Relaxed structures from a DFT study of interstitial Ta at the Frank partial of interstitial type in Si (Fd-3m)

They can include metastable forms and reference structures, such as a clean host or a free molecule. Learned potentials proposed many of the starting structures, and made any amorphous part.

The defect in the dipole's cell (Si624Ta, charge +1), relaxed in r2SCAN:
625
Lattice="20.0514 -20.3168 -0.0005 20.2121 20.3168 -0.0013 0 0 15.3992" pbc="T T T"
Si 25.355 -12.406 0.02
Si 18.643 -9.766 0.018
Si 14.128 -9.145 0.002
Si 20.89 -9.027 0.038
Si 14.14 -6.757 0.041
Si 18.801 9.022 0.038
Si 25.573 9.236 0.012
Si 21.047 9.775 0.017
Si 14.339 12.392 0.023
Si 25.37 -10.065 0.059
Si 27.657 -9.546 0.103
Si 27.657 -7.169 0.122
Si 20.91 -6.68 0.078
Si 29.928 -6.61 0.139
Si 23.186 -6.012 0.098
Si 16.375 -5.892 0.066
Si 23.22 -3.644 0.138
Si 16.387 -3.514 0.117
Si 25.504 -2.995 0.149
Si 11.803 -2.804 0.12
Si 18.666 -2.737 0.129
Si 21.045 2.759 0.125
Si 23.328 3.539 0.127
Si 16.458 3.604 0.138
Si 23.329 5.926 0.065
Si 16.499 5.979 0.099
Si 9.779 6.553 0.131
Si 18.777 6.671 0.078
Si 25.541 6.852 0.079
Si 12.045 7.132 0.119
Si 12.043 9.511 0.103
Si 14.325 10.049 0.059
Si 29.949 -4.228 0.195
Si 18.712 -0.366 0.193
Si 20.985 0.39 0.209
Si 14.171 2.893 0.166
Si 9.758 4.158 0.176
Si 25.474 -0.608 0.295
Si 14.179 0.474 0.279
Si 11.917 -0.292 0.425
Si 27.773 -0.07 0.456
Si 8.295 -1.331 1.471
Si 31.346 1.356 1.482
Si 6.007 -1.131 1.595
Si 33.643 1.15 1.604
Si 35.837 -1.944 1.747
Si 33.727 -1.113 1.67
Si 5.947 1.129 1.653
Si 3.835 1.955 1.739
Si 37.8 1.98 1.737
Si 22.079 18.355 1.732
Si 19.736 -19.146 1.753
Si 17.554 -15.995 1.837
Si 6.384 -4.751 1.842
Si 8.504 -3.623 1.84
Si 31.146 3.668 1.804
Si 33.283 4.788 1.826
Si 22.126 16.015 1.835
Si 19.931 19.16 1.752
Si 24.114 -16.063 1.87
Si 19.75 -15.206 1.855
Si 26.441 -13.259 1.945
Si 13.079 -13.199 1.866
Si 19.75 -12.876 1.898
Si 15.264 -12.228 1.888
Si 21.985 -12.152 1.919
Si 15.273 -9.869 1.925
Si 10.815 -9.553 1.891
Si 17.502 -9.018 1.946
Si 10.859 -7.177 1.888
Si 33.331 -4.742 1.902
Si 35.622 -4.246 1.872
Si 6.359 4.734 1.898
Si 28.848 7.248 1.886
Si 22.196 9.04 1.945
Si 28.891 9.622 1.894
Si 24.415 9.92 1.935
Si 17.706 12.154 1.92
Si 24.426 12.273 1.891
Si 19.939 12.886 1.897
Si 13.255 13.248 1.948
Si 26.612 13.242 1.868
Si 19.934 15.218 1.855
Si 28.743 -10.457 2.032
Si 22.006 -9.819 1.961
Si 24.283 -9.199 1.986
Si 24.303 -6.839 2.022
Si 17.519 -6.656 1.988
Si 26.586 -6.233 2.048
Si 12.982 -6.021 1.97
Si 19.782 -5.886 2.007
Si 12.971 -3.587 2.034
Si 19.815 -3.521 2.049
Si 15.233 -2.733 2.049
Si 24.508 2.751 2.032
Si 19.892 3.536 2.048
Si 26.759 3.645 1.979
Si 19.919 5.899 2.007
Si 26.73 6.084 1.973
Si 13.113 6.201 2.047
Si 22.179 6.676 1.99
Si 15.392 6.823 2.021
Si 8.695 7.483 2.042
Si 15.413 9.186 1.986
Si 17.687 9.818 1.961
Si 10.96 10.42 2.035
Si 31.009 -7.524 2.05
Si 26.62 -3.829 2.084
Si 28.903 -3.21 2.145
Si 22.105 -2.798 2.066
Si 22.14 -0.416 2.123
Si 17.574 0.424 2.125
Si 17.604 2.8 2.065
Si 10.795 3.153 2.135
Si 13.075 3.796 2.082
Si 15.308 -0.339 2.176
Si 24.41 0.352 2.173
Si 10.878 0.718 2.426
Si 28.836 -0.794 2.504
Si 8.824 -0.063 3.333
Si 30.866 0.083 3.36
Si 5.028 -1.917 3.543
Si 34.631 1.941 3.549
Si 32.533 -1.59 3.591
Si 2.871 -1.154 3.648
Si 36.788 1.172 3.648
Si 7.148 1.598 3.572
Si 20.747 -18.343 3.683
Si 36.835 -1.141 3.67
Si 2.835 1.158 3.664
Si 34.49 4.234 3.744
Si 18.921 18.356 3.683
Si 20.824 -16.002 3.776
Si 23.043 -15.267 3.797
Si 16.452 -15.228 3.763
Si 23.075 -12.955 3.841
Si 16.427 -12.906 3.808
Si 18.641 -12.101 3.826
Si 11.958 -10.22 3.816
Si 9.71 -6.526 3.803
Si 5.178 -4.205 3.757
Si 9.728 -4.138 3.788
Si 32.246 -3.879 3.821
Si 7.445 3.88 3.82
Si 29.966 4.181 3.778
Si 29.991 6.574 3.799
Si 32.125 7.732 3.794
Si 27.741 10.272 3.818
Si 21.05 12.116 3.826
Si 27.785 12.634 3.796
Si 23.258 12.937 3.811
Si 16.616 12.957 3.842
Si 16.642 15.271 3.799
Si 23.221 15.256 3.768
Si 18.856 16.014 3.775
Si 25.356 -12.403 3.87
Si 25.372 -10.061 3.908
Si 18.647 -9.761 3.867
Si 14.118 -9.158 3.853
Si 20.896 -9.016 3.888
Si 14.136 -6.767 3.892
Si 20.922 -6.665 3.928
Si 23.201 -5.982 3.948
Si 16.371 -5.897 3.916
Si 27.906 2.838 3.938
Si 23.339 5.915 3.911
Si 16.5 5.978 3.949
Si 18.777 6.671 3.929
Si 25.565 6.811 3.891
Si 18.8 9.022 3.889
Si 25.581 9.203 3.852
Si 21.047 9.775 3.868
Si 14.325 10.049 3.91
Si 14.34 12.393 3.873
Si 27.658 -9.538 3.953
Si 27.656 -7.159 3.97
Si 29.922 -6.586 3.986
Si 29.94 -4.194 4.037
Si 23.245 -3.605 3.988
Si 16.385 -3.518 3.967
Si 25.531 -2.899 4.012
Si 11.802 -2.806 3.969
Si 18.663 -2.74 3.977
Si 18.718 -0.368 4.038
Si 20.995 0.377 4.038
Si 21.052 2.75 3.969
Si 14.171 2.892 4.016
Si 23.334 3.53 3.952
Si 16.459 3.603 3.988
Si 9.759 4.158 4.026
Si 9.78 6.552 3.981
Si 12.046 7.13 3.97
Si 12.044 9.508 3.955
Si 25.526 -0.474 4.129
Si 14.178 0.473 4.129
Si 11.916 -0.294 4.275
Si 27.777 0.31 4.288
Si 8.295 -1.331 5.32
Si 31.381 1.359 5.346
Si 6.008 -1.13 5.445
Si 33.729 -1.112 5.521
Si 5.947 1.13 5.503
Si 33.668 1.15 5.462
Si 19.73 -19.144 5.602
Si 35.838 -1.946 5.596
Si 3.835 1.956 5.59
Si 37.792 1.981 5.586
Si 22.077 18.359 5.583
Si 19.929 19.163 5.604
Si 24.115 -16.063 5.719
Si 17.546 -15.994 5.685
Si 19.744 -15.205 5.703
Si 13.079 -13.2 5.716
Si 19.75 -12.875 5.747
Si 15.263 -12.227 5.737
Si 10.811 -9.562 5.739
Si 10.857 -7.184 5.736
Si 6.384 -4.753 5.69
Si 33.331 -4.737 5.748
Si 35.624 -4.247 5.721
Si 8.503 -3.624 5.689
Si 31.185 3.66 5.684
Si 6.361 4.735 5.747
Si 33.303 4.79 5.687
Si 28.841 7.227 5.733
Si 28.888 9.607 5.738
Si 24.429 12.262 5.735
Si 19.938 12.886 5.747
Si 26.612 13.24 5.715
Si 19.933 15.218 5.705
Si 22.123 16.019 5.685
Si 26.442 -13.258 5.794
Si 21.986 -12.15 5.768
Si 15.273 -9.87 5.774
Si 22.009 -9.815 5.81
Si 24.285 -9.192 5.834
Si 17.502 -9.018 5.795
Si 17.52 -6.657 5.837
Si 12.98 -6.025 5.819
Si 26.722 6.06 5.813
Si 22.185 6.669 5.834
Si 22.199 9.033 5.794
Si 15.414 9.185 5.836
Si 17.687 9.819 5.811
Si 24.421 9.906 5.772
Si 17.706 12.154 5.77
Si 13.254 13.253 5.796
Si 28.743 -10.454 5.88
Si 31.007 -7.514 5.892
Si 24.308 -6.829 5.869
Si 26.589 -6.215 5.894
Si 19.782 -5.885 5.855
Si 26.626 -3.806 5.927
Si 12.97 -3.59 5.884
Si 19.815 -3.522 5.897
Si 22.102 -2.793 5.915
Si 15.231 -2.735 5.898
Si 24.477 2.748 5.89
Si 17.606 2.797 5.914
Si 19.896 3.529 5.893
Si 26.73 3.618 5.862
Si 13.076 3.794 5.932
Si 19.923 5.893 5.854
Si 13.114 6.198 5.897
Si 15.392 6.823 5.871
Si 8.696 7.485 5.891
Si 10.959 10.426 5.882
Si 28.901 -3.162 5.985
Si 22.128 -0.415 5.971
Si 15.309 -0.34 6.024
Si 17.577 0.421 5.971
Si 24.391 0.351 6.02
Si 10.795 3.152 5.984
Si 28.817 -0.715 6.282
Si 10.879 0.718 6.275
Si 8.824 -0.063 7.182
Si 30.856 0.083 7.208
Si 5.028 -1.917 7.392
Si 32.528 -1.586 7.44
Si 7.148 1.598 7.422
Si 34.636 1.942 7.412
Si 20.744 -18.342 7.532
Si 2.872 -1.153 7.498
Si 36.83 -1.142 7.522
Si 2.832 1.158 7.513
Si 36.792 1.172 7.505
Si 18.918 18.356 7.534
Si 20.825 -16.001 7.623
Si 23.043 -15.266 7.645
Si 16.456 -15.227 7.619
Si 9.709 -6.527 7.65
Si 5.177 -4.204 7.604
Si 9.728 -4.139 7.636
Si 29.964 4.181 7.632
Si 34.497 4.234 7.608
Si 29.988 6.574 7.65
Si 32.124 7.731 7.644
Si 27.785 12.631 7.641
Si 16.642 15.271 7.649
Si 23.221 15.256 7.613
Si 18.856 16.014 7.625
Si 23.076 -12.954 7.69
Si 16.427 -12.905 7.658
Si 25.357 -12.401 7.718
Si 18.641 -12.101 7.675
Si 11.957 -10.221 7.665
Si 18.648 -9.76 7.716
Si 14.118 -9.159 7.701
Si 20.897 -9.015 7.737
Si 14.135 -6.767 7.74
Si 32.252 -3.877 7.67
Si 7.445 3.88 7.669
Si 25.564 6.805 7.732
Si 18.801 9.021 7.737
Si 25.581 9.199 7.696
Si 21.048 9.772 7.715
Si 27.741 10.268 7.661
Si 21.051 12.114 7.675
Si 14.339 12.394 7.721
Si 23.257 12.936 7.652
Si 16.616 12.957 7.692
Si 25.373 -10.059 7.756
Si 27.659 -9.536 7.799
Si 27.657 -7.155 7.812
Si 20.922 -6.665 7.776
Si 29.921 -6.579 7.827
Si 23.202 -5.981 7.796
Si 16.37 -5.898 7.765
Si 23.244 -3.605 7.835
Si 16.384 -3.518 7.816
Si 11.802 -2.807 7.818
Si 18.662 -2.74 7.825
Si 21.045 2.749 7.824
Si 27.893 2.847 7.813
Si 23.324 3.53 7.81
Si 16.46 3.602 7.836
Si 23.337 5.914 7.764
Si 16.501 5.977 7.798
Si 9.78 6.551 7.83
Si 18.779 6.669 7.775
Si 12.045 7.13 7.817
Si 12.044 9.508 7.8
Si 14.325 10.05 7.758
Si 29.944 -4.183 7.863
Si 25.531 -2.899 7.86
Si 18.713 -0.368 7.889
Si 20.987 0.376 7.887
Si 14.173 2.891 7.865
Si 9.759 4.157 7.875
Si 25.517 -0.476 7.971
Si 14.18 0.472 7.978
Si 11.917 -0.294 8.125
Si 27.762 0.323 8.11
Si 8.296 -1.331 9.168
Si 31.364 1.363 9.204
Si 6.008 -1.131 9.294
Si 33.654 1.151 9.317
Si 35.828 -1.944 9.448
Si 33.716 -1.112 9.376
Si 5.947 1.129 9.352
Si 3.835 1.956 9.438
Si 37.796 1.98 9.441
Si 22.079 18.355 9.432
Si 19.732 -19.146 9.455
Si 17.557 -15.995 9.534
Si 6.383 -4.751 9.537
Si 8.504 -3.624 9.537
Si 31.165 3.668 9.549
Si 33.294 4.792 9.543
Si 22.125 16.015 9.534
Si 19.931 19.161 9.453
Si 24.113 -16.063 9.568
Si 19.752 -15.205 9.553
Si 26.441 -13.259 9.642
Si 13.08 -13.197 9.566
Si 19.752 -12.874 9.596
Si 15.264 -12.226 9.586
Si 21.987 -12.15 9.617
Si 15.273 -9.869 9.623
Si 10.813 -9.557 9.588
Si 17.502 -9.018 9.644
Si 10.858 -7.18 9.584
Si 33.332 -4.739 9.598
Si 35.623 -4.246 9.57
Si 6.359 4.734 9.596
Si 28.843 7.238 9.583
Si 22.197 9.036 9.644
Si 28.889 9.616 9.584
Si 24.415 9.918 9.607
Si 17.706 12.153 9.619
Si 24.427 12.271 9.579
Si 19.939 12.886 9.596
Si 26.612 13.242 9.559
Si 13.254 13.251 9.645
Si 19.933 15.217 9.554
Si 28.743 -10.457 9.726
Si 22.008 -9.815 9.659
Si 24.285 -9.195 9.683
Si 31.008 -7.521 9.73
Si 24.306 -6.832 9.717
Si 17.519 -6.657 9.685
Si 26.591 -6.227 9.741
Si 12.982 -6.023 9.668
Si 19.781 -5.887 9.704
Si 12.97 -3.588 9.733
Si 19.813 -3.523 9.745
Si 15.232 -2.734 9.748
Si 24.487 2.739 9.737
Si 19.892 3.533 9.743
Si 26.729 3.635 9.737
Si 19.921 5.896 9.704
Si 26.721 6.075 9.662
Si 13.113 6.2 9.746
Si 22.183 6.67 9.684
Si 15.392 6.823 9.719
Si 8.695 7.483 9.739
Si 15.414 9.186 9.684
Si 17.687 9.818 9.659
Si 10.96 10.421 9.725
Si 26.628 -3.819 9.768
Si 28.912 -3.198 9.825
Si 22.101 -2.798 9.762
Si 22.127 -0.419 9.818
Si 17.577 0.423 9.822
Si 17.604 2.799 9.766
Si 10.795 3.153 9.834
Si 13.076 3.795 9.781
Si 15.309 -0.34 9.876
Si 24.391 0.34 9.867
Si 28.858 -0.746 10.056
Si 10.879 0.718 10.124
Si 8.824 -0.064 11.032
Si 30.851 0.093 11.081
Si 5.029 -1.919 11.242
Si 32.514 -1.589 11.296
Si 2.873 -1.155 11.347
Si 7.148 1.597 11.271
Si 34.626 1.94 11.267
Si 20.748 -18.344 11.382
Si 36.832 -1.143 11.369
Si 2.835 1.157 11.363
Si 36.784 1.17 11.355
Si 34.51 4.234 11.449
Si 18.919 18.356 11.382
Si 20.825 -16.003 11.474
Si 23.043 -15.268 11.496
Si 16.466 -15.227 11.464
Si 23.074 -12.956 11.54
Si 16.43 -12.905 11.506
Si 18.642 -12.103 11.524
Si 11.963 -10.204 11.515
Si 7.573 -7.672 11.49
Si 9.711 -6.52 11.498
Si 5.179 -4.207 11.454
Si 9.728 -4.134 11.485
Si 32.252 -3.884 11.522
Si 7.444 3.88 11.518
Si 29.967 4.242 11.507
Si 30.004 6.618 11.502
Si 32.137 7.754 11.495
Si 25.573 9.237 11.536
Si 27.742 10.284 11.505
Si 21.051 12.116 11.525
Si 23.26 12.933 11.504
Si 16.616 12.957 11.541
Si 16.642 15.271 11.498
Si 23.222 15.253 11.464
Si 18.856 16.013 11.475
Si 25.355 -12.406 11.568
Si 25.37 -10.065 11.605
Si 18.645 -9.763 11.566
Si 27.657 -9.547 11.648
Si 14.124 -9.15 11.551
Si 20.893 -9.023 11.587
Si 14.138 -6.761 11.59
Si 20.913 -6.674 11.626
Si 23.191 -6.001 11.647
Si 16.373 -5.894 11.615
Si 23.331 3.521 11.645
Si 23.335 5.915 11.617
Si 16.5 5.979 11.648
Si 18.778 6.671 11.626
Si 25.543 6.852 11.554
Si 18.801 9.022 11.588
Si 12.043 9.511 11.65
Si 21.048 9.775 11.565
Si 14.325 10.049 11.607
Si 14.339 12.392 11.57
Si 27.657 -7.17 11.659
Si 29.925 -6.607 11.667
Si 29.95 -4.224 11.705
Si 23.226 -3.629 11.683
Si 16.386 -3.516 11.666
Si 25.515 -2.975 11.715
Si 11.803 -2.804 11.668
Si 18.665 -2.739 11.675
Si 18.713 -0.368 11.741
Si 20.989 0.385 11.728
Si 21.045 2.754 11.674
Si 14.171 2.893 11.716
Si 27.89 2.995 11.709
Si 16.458 3.604 11.687
Si 9.758 4.158 11.724
Si 9.78 6.552 11.679
Si 12.045 7.131 11.667
Si 25.454 -0.583 11.808
Si 14.179 0.474 11.828
Si 27.805 0.034 11.945
Si 11.917 -0.292 11.975
Si 8.296 -1.331 13.019
Si 6.008 -1.131 13.144
Si 31.345 1.363 13.074
Si 33.721 -1.115 13.222
Si 5.948 1.129 13.202
Si 33.64 1.148 13.171
Si 19.733 -19.146 13.302
Si 35.832 -1.946 13.294
Si 3.836 1.955 13.288
Si 37.797 1.978 13.288
Si 22.08 18.354 13.282
Si 19.931 19.16 13.302
Si 24.114 -16.063 13.418
Si 17.553 -15.997 13.387
Si 19.748 -15.208 13.404
Si 13.091 -13.19 13.413
Si 19.748 -12.878 13.446
Si 15.272 -12.221 13.435
Si 10.821 -9.534 13.438
Si 10.861 -7.164 13.435
Si 6.384 -4.753 13.389
Si 33.333 -4.744 13.449
Si 35.624 -4.248 13.421
Si 8.504 -3.624 13.388
Si 31.206 3.68 13.379
Si 6.36 4.734 13.447
Si 33.321 4.8 13.381
Si 28.869 7.303 13.433
Si 28.893 9.665 13.436
Si 24.429 12.267 13.434
Si 19.939 12.886 13.446
Si 26.614 13.239 13.414
Si 19.933 15.218 13.404
Si 22.126 16.014 13.384
Si 26.441 -13.259 13.493
Si 21.983 -12.156 13.468
Si 15.278 -9.863 13.473
Si 22.003 -9.824 13.509
Si 24.279 -9.209 13.533
Si 17.506 -9.013 13.494
Si 17.523 -6.65 13.536
Si 12.985 -6.015 13.519
Si 26.645 3.916 13.478
Si 26.695 6.281 13.52
Si 22.18 6.675 13.534
Si 22.197 9.039 13.493
Si 15.413 9.186 13.535
Si 17.687 9.819 13.51
Si 24.419 9.912 13.471
Si 17.706 12.154 13.469
Si 13.255 13.247 13.495
Si 28.743 -10.457 13.579
Si 31.008 -7.52 13.588
Si 24.296 -6.851 13.568
Si 26.582 -6.263 13.592
Si 19.788 -5.88 13.555
Si 26.617 -3.871 13.623
Si 12.972 -3.583 13.584
Si 19.819 -3.51 13.597
Si 22.117 -2.787 13.616
Si 15.234 -2.731 13.598
Si 17.603 2.8 13.615
Si 24.515 2.833 13.6
Si 19.892 3.534 13.595
Si 13.074 3.796 13.631
Si 19.92 5.897 13.555
Si 13.112 6.201 13.596
Si 15.392 6.824 13.57
Si 8.695 7.483 13.59
Si 10.959 10.423 13.579
Si 28.912 -3.308 13.678
Si 22.104 -0.389 13.681
Si 15.31 -0.338 13.726
Si 24.415 0.275 13.721
Si 17.577 0.425 13.673
Si 10.794 3.153 13.684
Ta 26.887 1.235 13.846
Si 28.879 -0.953 14.027
Si 10.878 0.719 13.975
Si 8.824 -0.064 14.882
Si 30.841 0.048 14.916
Si 5.03 -1.919 15.092
Si 32.531 -1.602 15.145
Si 7.148 1.597 15.122
Si 34.635 1.941 15.107
Si 20.748 -18.344 15.231
Si 2.873 -1.155 15.197
Si 36.832 -1.143 15.218
Si 2.836 1.156 15.213
Si 36.791 1.17 15.203
Si 18.92 18.356 15.231
Si 20.825 -16.003 15.325
Si 23.043 -15.269 15.346
Si 16.461 -15.228 15.318
Si 7.574 -7.674 15.348
Si 5.179 -4.207 15.305
Si 9.729 -4.134 15.338
Si 34.504 4.233 15.304
Si 29.979 4.293 15.281
Si 30.022 6.652 15.347
Si 32.15 7.769 15.34
Si 16.642 15.272 15.349
Si 23.223 15.253 15.315
Si 18.856 16.013 15.325
Si 23.074 -12.957 15.39
Si 16.427 -12.907 15.358
Si 18.639 -12.105 15.376
Si 11.968 -10.194 15.364
Si 9.711 -6.521 15.353
Si 32.251 -3.891 15.372
Si 27.9 3.088 15.364
Si 7.444 3.88 15.369
Si 27.743 10.283 15.372
Si 21.051 12.117 15.375
Si 23.26 12.933 15.357
Si 16.615 12.957 15.392
